Relaxed structures from a DFT study of F at the (10-11)[1-210] symmetric tilt grain boundary in hcp Ru

They can include metastable forms and reference structures, such as a clean host or a free molecule. Learned potentials proposed many of the starting structures, and made any amorphous part.

A slab (1 F and 140 Ru atoms), relaxed in r2SCAN with the first 20 atoms held:
141
Lattice="6.7603 -4.8633 0 6.7603 4.8633 0 0 0 39.89" pbc="T T F"
Ru 7.432 -4.081 17.035
Ru 3.376 0.782 17.035
Ru 6.08 0.782 17.035
Ru 8.784 0.782 17.035
Ru 11.488 0.782 17.035
Ru 6.08 -2.662 18.92
Ru 8.784 -2.662 18.92
Ru 2.024 -0.418 18.92
Ru 4.728 -0.418 18.92
Ru 7.432 -0.418 18.92
Ru 10.136 -0.418 18.92
Ru 12.84 -0.418 18.92
Ru 4.728 2.201 18.92
Ru 7.432 2.201 18.92
Ru 10.136 2.201 18.92
Ru 7.432 -4.086 20.806
Ru 3.376 0.777 20.806
Ru 6.08 0.777 20.806
Ru 8.784 0.777 20.806
Ru 11.488 0.777 20.806
Ru 2.024 -0.716 6.503
Ru 4.728 -0.716 6.503
Ru 7.432 -0.716 6.503
Ru 10.136 -0.716 6.503
Ru 6.08 4.147 6.503
Ru 4.727 -3.374 6.783
Ru 7.431 -3.374 6.783
Ru 3.375 1.49 6.783
Ru 6.079 1.49 6.783
Ru 8.783 1.49 6.783
Ru 3.375 -1.839 8.44
Ru 6.079 -1.839 8.439
Ru 8.783 -1.839 8.44
Ru 4.727 3.025 8.44
Ru 7.431 3.025 8.44
Ru 2.022 0.398 8.764
Ru 4.726 0.398 8.764
Ru 7.43 0.398 8.764
Ru 10.134 0.398 8.764
Ru 12.838 0.398 8.764
Ru 4.727 -2.983 10.515
Ru 7.431 -2.983 10.515
Ru 3.375 1.88 10.515
Ru 6.079 1.88 10.515
Ru 8.783 1.88 10.515
Ru 3.376 -0.74 10.854
Ru 6.08 -0.74 10.854
Ru 8.784 -0.74 10.854
Ru 11.488 -0.74 10.854
Ru 7.432 4.124 10.854
Ru 6.08 -4.107 12.553
Ru 2.024 0.756 12.553
Ru 4.728 0.756 12.553
Ru 7.432 0.756 12.553
Ru 10.136 0.756 12.553
Ru 4.727 -1.864 12.903
Ru 7.432 -1.864 12.903
Ru 10.136 -1.864 12.903
Ru 6.079 2.999 12.903
Ru 8.784 2.999 12.903
Ru 0.671 -0.38 14.626
Ru 3.376 -0.38 14.626
Ru 6.08 -0.38 14.626
Ru 8.784 -0.38 14.626
Ru 11.488 -0.38 14.626
Ru 6.08 -2.996 14.942
Ru 8.784 -2.996 14.942
Ru 4.728 1.867 14.942
Ru 7.432 1.867 14.942
Ru 10.136 1.867 14.942
Ru 4.727 -1.507 16.642
Ru 7.431 -1.507 16.642
Ru 10.136 -1.507 16.642
Ru 6.079 3.356 16.642
Ru 8.784 3.356 16.642
Ru 4.727 -1.509 21.198
Ru 7.432 -1.509 21.198
Ru 10.136 -1.509 21.198
Ru 6.079 3.355 21.198
Ru 8.783 3.355 21.198
Ru 6.08 -2.998 22.898
Ru 8.785 -2.999 22.897
Ru 4.728 1.864 22.896
Ru 7.432 1.864 22.896
Ru 10.136 1.864 22.897
Ru 0.671 -0.382 23.218
Ru 3.376 -0.382 23.218
Ru 6.08 -0.382 23.218
Ru 8.783 -0.383 23.218
Ru 11.488 -0.382 23.218
Ru 4.729 -1.87 24.939
Ru 7.431 -1.869 24.939
Ru 10.136 -1.869 24.939
Ru 6.08 2.994 24.938
Ru 8.784 2.994 24.939
Ru 6.079 -4.112 25.283
Ru 2.023 0.752 25.284
Ru 4.727 0.751 25.282
Ru 7.432 0.751 25.283
Ru 10.136 0.752 25.284
Ru 3.375 -0.741 26.993
Ru 6.08 -0.739 26.991
Ru 8.784 -0.741 26.993
Ru 11.488 -0.739 26.99
Ru 7.432 4.124 26.991
Ru 4.727 -2.986 27.336
Ru 7.432 -2.986 27.336
Ru 3.376 1.877 27.335
Ru 6.08 1.877 27.335
Ru 8.783 1.877 27.335
Ru 2.026 0.38 29.034
Ru 4.727 0.383 29.042
Ru 7.433 0.383 29.042
Ru 10.134 0.38 29.033
Ru 12.84 0.387 29.037
Ru 3.378 -1.861 29.385
Ru 6.079 -1.86 29.384
Ru 8.78 -1.861 29.385
Ru 4.728 3.004 29.376
Ru 7.43 3.004 29.376
Ru 4.738 -3.336 31.137
Ru 7.419 -3.336 31.136
Ru 3.379 1.517 31.128
Ru 6.078 1.52 31.097
Ru 8.777 1.517 31.128
Ru 2.013 -0.71 31.448
Ru 10.145 -0.71 31.448
Ru 6.079 4.147 31.449
Ru 4.732 -0.714 31.458
Ru 7.426 -0.713 31.457
Ru 3.359 -2.251 33.094
Ru 8.799 -2.251 33.093
Ru 4.727 2.582 33.108
Ru 7.432 2.582 33.108
Ru 6.08 -2.266 33.159
Ru 0.678 0.38 33.385
Ru 3.348 0.402 33.384
Ru 8.81 0.402 33.384
Ru 11.481 0.38 33.385
Ru 6.079 0.446 33.483
F 6.08 -1.079 34.897

A slab (1 F and 140 Ru atoms), relaxed in r2SCAN with the first 20 atoms held:
141
Lattice="6.7603 -4.8633 0 6.7603 4.8633 0 0 0 39.89" pbc="T T F"
Ru 7.432 -4.081 17.035
Ru 3.376 0.782 17.035
Ru 6.08 0.782 17.035
Ru 8.784 0.782 17.035
Ru 11.488 0.782 17.035
Ru 6.08 -2.662 18.92
Ru 8.784 -2.662 18.92
Ru 2.024 -0.418 18.92
Ru 4.728 -0.418 18.92
Ru 7.432 -0.418 18.92
Ru 10.136 -0.418 18.92
Ru 12.84 -0.418 18.92
Ru 4.728 2.201 18.92
Ru 7.432 2.201 18.92
Ru 10.136 2.201 18.92
Ru 7.432 -4.086 20.806
Ru 3.376 0.777 20.806
Ru 6.08 0.777 20.806
Ru 8.784 0.777 20.806
Ru 11.488 0.777 20.806
Ru 2.024 -0.714 6.503
Ru 4.728 -0.714 6.503
Ru 7.432 -0.714 6.503
Ru 10.136 -0.714 6.503
Ru 6.08 4.149 6.503
Ru 4.727 -3.371 6.783
Ru 7.431 -3.371 6.783
Ru 3.375 1.492 6.783
Ru 6.079 1.492 6.783
Ru 8.783 1.492 6.783
Ru 3.374 -1.837 8.44
Ru 6.079 -1.837 8.44
Ru 8.783 -1.837 8.44
Ru 4.726 3.026 8.44
Ru 7.431 3.027 8.44
Ru 2.022 0.4 8.764
Ru 4.726 0.4 8.764
Ru 7.43 0.4 8.764
Ru 10.134 0.4 8.764
Ru 12.838 0.4 8.764
Ru 4.727 -2.982 10.515
Ru 7.431 -2.982 10.515
Ru 3.375 1.881 10.515
Ru 6.079 1.881 10.515
Ru 8.783 1.881 10.515
Ru 3.375 -0.738 10.854
Ru 6.08 -0.738 10.854
Ru 8.784 -0.738 10.854
Ru 11.488 -0.738 10.854
Ru 7.432 4.125 10.854
Ru 6.08 -4.106 12.553
Ru 2.023 0.757 12.553
Ru 4.727 0.757 12.553
Ru 7.432 0.757 12.553
Ru 10.136 0.757 12.553
Ru 4.727 -1.863 12.903
Ru 7.431 -1.863 12.903
Ru 10.136 -1.863 12.903
Ru 6.079 3.001 12.903
Ru 8.783 3 12.903
Ru 0.671 -0.379 14.626
Ru 3.375 -0.379 14.626
Ru 6.08 -0.379 14.626
Ru 8.784 -0.379 14.626
Ru 11.488 -0.379 14.626
Ru 6.08 -2.995 14.942
Ru 8.784 -2.995 14.942
Ru 4.728 1.868 14.942
Ru 7.432 1.868 14.942
Ru 10.136 1.868 14.942
Ru 4.727 -1.507 16.642
Ru 7.431 -1.507 16.642
Ru 10.135 -1.507 16.642
Ru 6.079 3.356 16.642
Ru 8.783 3.356 16.642
Ru 4.728 -1.508 21.198
Ru 7.432 -1.508 21.197
Ru 10.136 -1.508 21.198
Ru 6.08 3.355 21.198
Ru 8.784 3.355 21.198
Ru 6.081 -2.997 22.896
Ru 8.785 -2.997 22.896
Ru 4.728 1.866 22.896
Ru 7.433 1.867 22.896
Ru 10.137 1.866 22.897
Ru 0.672 -0.38 23.217
Ru 3.376 -0.38 23.218
Ru 6.08 -0.38 23.217
Ru 8.784 -0.38 23.217
Ru 11.488 -0.38 23.218
Ru 4.729 -1.865 24.938
Ru 7.432 -1.866 24.938
Ru 10.136 -1.865 24.939
Ru 6.081 2.997 24.938
Ru 8.784 2.997 24.938
Ru 6.08 -4.109 25.282
Ru 2.024 0.755 25.282
Ru 4.728 0.755 25.282
Ru 7.432 0.755 25.281
Ru 10.136 0.755 25.283
Ru 3.377 -0.735 26.99
Ru 6.081 -0.736 26.991
Ru 8.784 -0.736 26.991
Ru 11.488 -0.735 26.99
Ru 7.432 4.131 26.987
Ru 4.728 -2.981 27.336
Ru 7.432 -2.977 27.333
Ru 3.377 1.882 27.335
Ru 6.08 1.881 27.337
Ru 8.784 1.881 27.337
Ru 2.024 0.389 29.033
Ru 4.729 0.386 29.038
Ru 7.433 0.394 29.045
Ru 10.137 0.386 29.038
Ru 12.842 0.389 29.034
Ru 3.369 -1.859 29.377
Ru 6.081 -1.852 29.383
Ru 8.783 -1.852 29.383
Ru 4.735 3.004 29.377
Ru 7.432 3.017 29.374
Ru 4.728 -3.327 31.124
Ru 7.432 -3.336 31.12
Ru 3.374 1.536 31.125
Ru 6.078 1.522 31.139
Ru 8.785 1.522 31.14
Ru 2.028 -0.713 31.442
Ru 6.075 4.15 31.442
Ru 4.737 -0.694 31.453
Ru 7.432 -0.706 31.456
Ru 10.127 -0.694 31.452
Ru 6.081 -2.265 33.098
Ru 8.783 -2.265 33.098
Ru 3.386 -2.242 33.102
Ru 4.717 2.622 33.101
Ru 7.432 2.656 33.088
Ru 0.672 0.409 33.384
Ru 3.382 0.411 33.379
Ru 11.483 0.411 33.379
Ru 6.023 0.399 33.451
Ru 8.842 0.399 33.451
F 7.432 0.213 34.991

A slab (1 F and 140 Ru atoms), relaxed in r2SCAN with the first 20 atoms held:
141
Lattice="6.7603 -4.8633 0 6.7603 4.8633 0 0 0 39.89" pbc="T T F"
Ru 7.432 -4.081 17.035
Ru 3.376 0.782 17.035
Ru 6.08 0.782 17.035
Ru 8.784 0.782 17.035
Ru 11.488 0.782 17.035
Ru 6.08 -2.662 18.92
Ru 8.784 -2.662 18.92
Ru 2.024 -0.418 18.92
Ru 4.728 -0.418 18.92
Ru 7.432 -0.418 18.92
Ru 10.136 -0.418 18.92
Ru 12.84 -0.418 18.92
Ru 4.728 2.201 18.92
Ru 7.432 2.201 18.92
Ru 10.136 2.201 18.92
Ru 7.432 -4.086 20.806
Ru 3.376 0.777 20.806
Ru 6.08 0.777 20.806
Ru 8.784 0.777 20.806
Ru 11.488 0.777 20.806
Ru 2.024 -0.717 6.502
Ru 4.728 -0.717 6.502
Ru 7.432 -0.717 6.502
Ru 10.136 -0.717 6.502
Ru 6.08 4.146 6.502
Ru 4.727 -3.374 6.782
Ru 7.431 -3.374 6.782
Ru 3.375 1.489 6.782
Ru 6.079 1.489 6.782
Ru 8.783 1.489 6.782
Ru 3.375 -1.839 8.439
Ru 6.079 -1.839 8.439
Ru 8.783 -1.839 8.439
Ru 4.727 3.024 8.439
Ru 7.431 3.024 8.439
Ru 2.022 0.398 8.764
Ru 4.726 0.398 8.764
Ru 7.43 0.398 8.764
Ru 10.134 0.398 8.764
Ru 12.838 0.398 8.764
Ru 4.727 -2.984 10.514
Ru 7.431 -2.984 10.514
Ru 3.375 1.879 10.514
Ru 6.079 1.879 10.514
Ru 8.783 1.879 10.514
Ru 3.376 -0.74 10.854
Ru 6.08 -0.74 10.854
Ru 8.784 -0.74 10.853
Ru 11.488 -0.74 10.854
Ru 7.432 4.123 10.854
Ru 6.08 -4.108 12.552
Ru 2.023 0.755 12.552
Ru 4.728 0.755 12.552
Ru 7.432 0.755 12.552
Ru 10.136 0.755 12.552
Ru 4.727 -1.864 12.903
Ru 7.432 -1.864 12.903
Ru 10.136 -1.864 12.903
Ru 6.079 2.999 12.903
Ru 8.784 2.999 12.903
Ru 0.671 -0.38 14.626
Ru 3.376 -0.38 14.626
Ru 6.08 -0.38 14.626
Ru 8.784 -0.38 14.626
Ru 11.488 -0.38 14.626
Ru 6.08 -2.996 14.941
Ru 8.784 -2.996 14.941
Ru 4.728 1.867 14.941
Ru 7.432 1.867 14.941
Ru 10.136 1.867 14.941
Ru 4.727 -1.507 16.642
Ru 7.431 -1.507 16.642
Ru 10.136 -1.507 16.642
Ru 6.079 3.356 16.642
Ru 8.783 3.356 16.642
Ru 4.727 -1.508 21.198
Ru 7.432 -1.508 21.198
Ru 10.135 -1.508 21.198
Ru 6.079 3.355 21.198
Ru 8.784 3.354 21.197
Ru 6.08 -2.999 22.897
Ru 8.784 -2.998 22.897
Ru 4.728 1.864 22.897
Ru 7.432 1.864 22.897
Ru 10.136 1.865 22.897
Ru 0.672 -0.382 23.219
Ru 3.375 -0.382 23.219
Ru 6.08 -0.382 23.218
Ru 8.784 -0.382 23.217
Ru 11.488 -0.382 23.218
Ru 4.727 -1.869 24.938
Ru 7.432 -1.869 24.939
Ru 10.135 -1.869 24.939
Ru 6.08 2.994 24.938
Ru 8.784 2.994 24.94
Ru 6.079 -4.112 25.284
Ru 2.023 0.749 25.283
Ru 4.727 0.751 25.284
Ru 7.431 0.751 25.283
Ru 10.135 0.751 25.283
Ru 3.375 -0.742 26.993
Ru 6.08 -0.741 26.99
Ru 8.784 -0.738 26.992
Ru 11.487 -0.741 26.99
Ru 7.432 4.121 26.993
Ru 4.73 -2.986 27.335
Ru 7.43 -2.986 27.338
Ru 3.377 1.877 27.338
Ru 6.077 1.877 27.335
Ru 8.783 1.877 27.337
Ru 2.023 0.383 29.042
Ru 4.727 0.383 29.042
Ru 7.432 0.383 29.04
Ru 10.135 0.383 29.039
Ru 12.84 0.383 29.043
Ru 3.375 -1.858 29.381
Ru 6.087 -1.862 29.37
Ru 8.783 -1.862 29.382
Ru 4.718 3.001 29.37
Ru 7.431 3.005 29.381
Ru 4.726 -3.328 31.123
Ru 7.423 -3.341 31.127
Ru 3.381 1.522 31.127
Ru 6.078 1.535 31.123
Ru 8.782 1.518 31.119
Ru 2.023 -0.715 31.443
Ru 4.721 -0.703 31.462
Ru 7.441 -0.734 31.463
Ru 10.124 -0.733 31.463
Ru 6.083 4.16 31.462
Ru 3.367 -2.252 33.103
Ru 6.047 -2.231 33.108
Ru 8.783 -2.249 33.132
Ru 4.758 2.632 33.108
Ru 7.438 2.611 33.102
Ru 0.646 0.385 33.401
Ru 3.399 0.386 33.401
Ru 6.085 0.417 33.378
Ru 8.783 0.421 33.382
Ru 11.482 0.416 33.379
F 2.023 1.323 34.899

A slab (1 F and 139 Ru atoms), relaxed in r2SCAN with the first 20 atoms held:
140
Lattice="6.7603 -4.8633 0 6.7603 4.8633 0 0 0 39.89" pbc="T T F"
Ru 7.432 -4.081 17.035
Ru 3.376 0.782 17.035
Ru 6.08 0.782 17.035
Ru 8.784 0.782 17.035
Ru 11.488 0.782 17.035
Ru 6.08 -2.662 18.92
Ru 8.784 -2.662 18.92
Ru 2.024 -0.418 18.92
Ru 4.728 -0.418 18.92
Ru 7.432 -0.418 18.92
Ru 10.136 -0.418 18.92
Ru 12.84 -0.418 18.92
Ru 4.728 2.201 18.92
Ru 7.432 2.201 18.92
Ru 10.136 2.201 18.92
Ru 7.432 -4.086 20.806
Ru 3.376 0.777 20.806
Ru 6.08 0.777 20.806
Ru 8.784 0.777 20.806
Ru 11.488 0.777 20.806
F 6.159 -1.221 5.014
Ru 4.681 -0.755 6.464
Ru 10.116 -0.751 6.521
Ru 1.915 -0.702 6.532
Ru 7.526 -0.698 6.462
Ru 6.19 4.165 6.523
Ru 11.486 1.425 6.821
Ru 3.359 1.452 6.81
Ru 6.063 1.533 6.811
Ru 8.801 1.49 6.79
Ru 3.373 -1.829 8.432
Ru 6.096 -1.846 8.439
Ru 8.746 -1.836 8.427
Ru 4.723 3.012 8.449
Ru 7.435 3.014 8.489
Ru 4.728 0.385 8.748
Ru 1.996 0.396 8.794
Ru 7.43 0.382 8.762
Ru 10.125 0.399 8.763
Ru 12.865 0.391 8.796
Ru 4.72 -2.974 10.503
Ru 7.427 -2.985 10.506
Ru 3.386 1.882 10.505
Ru 6.075 1.887 10.527
Ru 8.774 1.868 10.518
Ru 3.364 -0.729 10.838
Ru 6.078 -0.738 10.843
Ru 11.496 -0.724 10.841
Ru 8.781 -0.748 10.851
Ru 7.43 4.12 10.875
Ru 7.428 0.748 12.549
Ru 4.724 0.753 12.55
Ru 10.136 0.753 12.55
Ru 6.075 -4.098 12.559
Ru 2.025 0.759 12.558
Ru 4.724 -1.864 12.901
Ru 7.43 -1.869 12.897
Ru 10.134 -1.863 12.903
Ru 6.074 3.003 12.912
Ru 8.787 3 12.909
Ru 0.671 -0.379 14.626
Ru 3.374 -0.379 14.626
Ru 6.078 -0.378 14.624
Ru 8.782 -0.379 14.623
Ru 11.486 -0.379 14.626
Ru 6.079 -2.995 14.944
Ru 8.783 -2.994 14.943
Ru 4.728 1.867 14.941
Ru 7.43 1.867 14.94
Ru 10.134 1.869 14.941
Ru 4.726 -1.507 16.642
Ru 7.431 -1.507 16.641
Ru 10.135 -1.507 16.642
Ru 6.079 3.356 16.642
Ru 8.783 3.355 16.642
Ru 4.727 -1.509 21.198
Ru 7.432 -1.51 21.198
Ru 10.136 -1.509 21.198
Ru 6.08 3.354 21.198
Ru 8.784 3.354 21.198
Ru 6.081 -3 22.897
Ru 8.785 -3 22.897
Ru 4.729 1.863 22.897
Ru 7.433 1.863 22.896
Ru 10.137 1.863 22.897
Ru 0.672 -0.384 23.218
Ru 3.376 -0.383 23.218
Ru 6.08 -0.383 23.218
Ru 8.784 -0.383 23.218
Ru 11.488 -0.383 23.218
Ru 4.728 -1.871 24.939
Ru 7.432 -1.871 24.939
Ru 10.137 -1.871 24.939
Ru 6.08 2.992 24.939
Ru 8.785 2.993 24.939
Ru 6.08 -4.114 25.283
Ru 2.024 0.749 25.283
Ru 4.728 0.749 25.283
Ru 7.432 0.749 25.283
Ru 10.136 0.749 25.283
Ru 3.376 -0.743 26.992
Ru 6.081 -0.743 26.992
Ru 8.785 -0.743 26.992
Ru 11.489 -0.743 26.992
Ru 7.433 4.12 26.992
Ru 4.729 -2.989 27.336
Ru 7.433 -2.989 27.336
Ru 3.376 1.874 27.336
Ru 6.081 1.874 27.336
Ru 8.785 1.874 27.336
Ru 2.025 0.38 29.039
Ru 4.729 0.38 29.039
Ru 7.433 0.38 29.039
Ru 10.137 0.38 29.039
Ru 12.841 0.38 29.039
Ru 3.376 -1.864 29.38
Ru 6.08 -1.864 29.38
Ru 8.784 -1.864 29.38
Ru 4.728 2.999 29.38
Ru 7.432 2.999 29.38
Ru 4.727 -3.346 31.129
Ru 7.431 -3.346 31.129
Ru 3.375 1.518 31.129
Ru 6.079 1.518 31.129
Ru 8.784 1.518 31.129
Ru 2.024 -0.719 31.453
Ru 4.728 -0.719 31.453
Ru 7.432 -0.719 31.453
Ru 10.136 -0.719 31.453
Ru 6.08 4.144 31.453
Ru 3.376 -2.255 33.11
Ru 6.08 -2.255 33.11
Ru 8.785 -2.255 33.11
Ru 4.728 2.608 33.11
Ru 7.432 2.608 33.11
Ru 0.673 0.402 33.391
Ru 3.377 0.401 33.391
Ru 6.081 0.401 33.391
Ru 8.785 0.402 33.391
Ru 11.489 0.402 33.391

A slab (1 F and 140 Ru atoms), relaxed in r2SCAN with the first 20 atoms held:
141
Lattice="6.7603 -4.8633 0 6.7603 4.8633 0 0 0 39.89" pbc="T T F"
Ru 7.432 -4.081 17.035
Ru 3.376 0.782 17.035
Ru 6.08 0.782 17.035
Ru 8.784 0.782 17.035
Ru 11.488 0.782 17.035
Ru 6.08 -2.662 18.92
Ru 8.784 -2.662 18.92
Ru 2.024 -0.418 18.92
Ru 4.728 -0.418 18.92
Ru 7.432 -0.418 18.92
Ru 10.136 -0.418 18.92
Ru 12.84 -0.418 18.92
Ru 4.728 2.201 18.92
Ru 7.432 2.201 18.92
Ru 10.136 2.201 18.92
Ru 7.432 -4.086 20.806
Ru 3.376 0.777 20.806
Ru 6.08 0.777 20.806
Ru 8.784 0.777 20.806
Ru 11.488 0.777 20.806
Ru 2.024 -0.717 6.503
Ru 4.728 -0.717 6.503
Ru 7.432 -0.717 6.503
Ru 10.136 -0.717 6.503
Ru 6.08 4.146 6.503
Ru 4.727 -3.374 6.783
Ru 7.431 -3.374 6.783
Ru 3.375 1.489 6.783
Ru 6.079 1.489 6.783
Ru 8.783 1.489 6.783
Ru 3.375 -1.839 8.439
Ru 6.079 -1.839 8.439
Ru 8.783 -1.839 8.439
Ru 4.727 3.024 8.439
Ru 7.431 3.024 8.439
Ru 2.022 0.398 8.764
Ru 4.726 0.398 8.764
Ru 7.43 0.398 8.764
Ru 10.134 0.398 8.764
Ru 12.838 0.398 8.764
Ru 4.727 -2.984 10.515
Ru 7.431 -2.984 10.515
Ru 3.375 1.879 10.515
Ru 6.079 1.879 10.515
Ru 8.783 1.879 10.515
Ru 3.376 -0.74 10.854
Ru 6.08 -0.74 10.854
Ru 8.784 -0.74 10.854
Ru 11.488 -0.74 10.854
Ru 7.432 4.123 10.854
Ru 6.08 -4.108 12.553
Ru 2.023 0.756 12.553
Ru 4.728 0.755 12.553
Ru 7.432 0.756 12.553
Ru 10.136 0.755 12.553
Ru 4.727 -1.864 12.903
Ru 7.432 -1.864 12.903
Ru 10.136 -1.864 12.903
Ru 6.079 2.999 12.903
Ru 8.784 2.999 12.903
Ru 0.671 -0.38 14.626
Ru 3.376 -0.38 14.626
Ru 6.08 -0.38 14.626
Ru 8.784 -0.38 14.626
Ru 11.488 -0.38 14.626
Ru 6.08 -2.996 14.942
Ru 8.784 -2.996 14.942
Ru 4.728 1.867 14.942
Ru 7.432 1.867 14.942
Ru 10.136 1.867 14.942
Ru 4.727 -1.507 16.642
Ru 7.431 -1.507 16.642
Ru 10.136 -1.507 16.642
Ru 6.079 3.356 16.642
Ru 8.784 3.356 16.642
Ru 4.727 -1.509 21.198
Ru 7.431 -1.508 21.198
Ru 10.136 -1.509 21.198
Ru 6.079 3.355 21.198
Ru 8.784 3.355 21.198
Ru 6.08 -2.999 22.897
Ru 8.784 -2.999 22.897
Ru 4.728 1.864 22.897
Ru 7.432 1.864 22.896
Ru 10.137 1.864 22.897
Ru 0.672 -0.382 23.218
Ru 3.376 -0.382 23.218
Ru 6.08 -0.382 23.218
Ru 8.784 -0.382 23.218
Ru 11.488 -0.382 23.218
Ru 4.728 -1.869 24.939
Ru 7.432 -1.869 24.938
Ru 10.136 -1.869 24.939
Ru 6.08 2.994 24.938
Ru 8.783 2.994 24.938
Ru 6.08 -4.113 25.284
Ru 2.023 0.751 25.284
Ru 4.727 0.751 25.283
Ru 7.431 0.751 25.282
Ru 10.135 0.751 25.284
Ru 3.376 -0.742 26.991
Ru 6.08 -0.741 26.993
Ru 8.783 -0.741 26.993
Ru 11.488 -0.742 26.991
Ru 7.432 4.12 26.992
Ru 4.728 -2.988 27.337
Ru 7.432 -2.988 27.335
Ru 3.375 1.876 27.337
Ru 6.08 1.877 27.336
Ru 8.783 1.877 27.335
Ru 2.026 0.381 29.046
Ru 4.728 0.379 29.036
Ru 7.432 0.386 29.037
Ru 10.135 0.379 29.036
Ru 12.837 0.38 29.046
Ru 3.38 -1.864 29.376
Ru 6.083 -1.864 29.379
Ru 8.779 -1.864 29.379
Ru 4.722 2.999 29.376
Ru 7.431 3.005 29.379
Ru 4.726 -3.332 31.127
Ru 7.43 -3.341 31.125
Ru 3.374 1.531 31.127
Ru 6.078 1.528 31.121
Ru 8.782 1.528 31.121
Ru 2.024 -0.705 31.455
Ru 4.738 -0.73 31.466
Ru 7.431 -0.714 31.453
Ru 10.124 -0.729 31.466
Ru 6.077 4.159 31.455
Ru 3.366 -2.244 33.105
Ru 6.058 -2.24 33.133
Ru 8.805 -2.241 33.132
Ru 4.736 2.619 33.105
Ru 7.431 2.632 33.105
Ru 0.671 0.375 33.408
Ru 3.415 0.389 33.385
Ru 6.091 0.428 33.377
Ru 8.772 0.428 33.376
Ru 11.447 0.389 33.384
F 7.429 -2.875 34.839
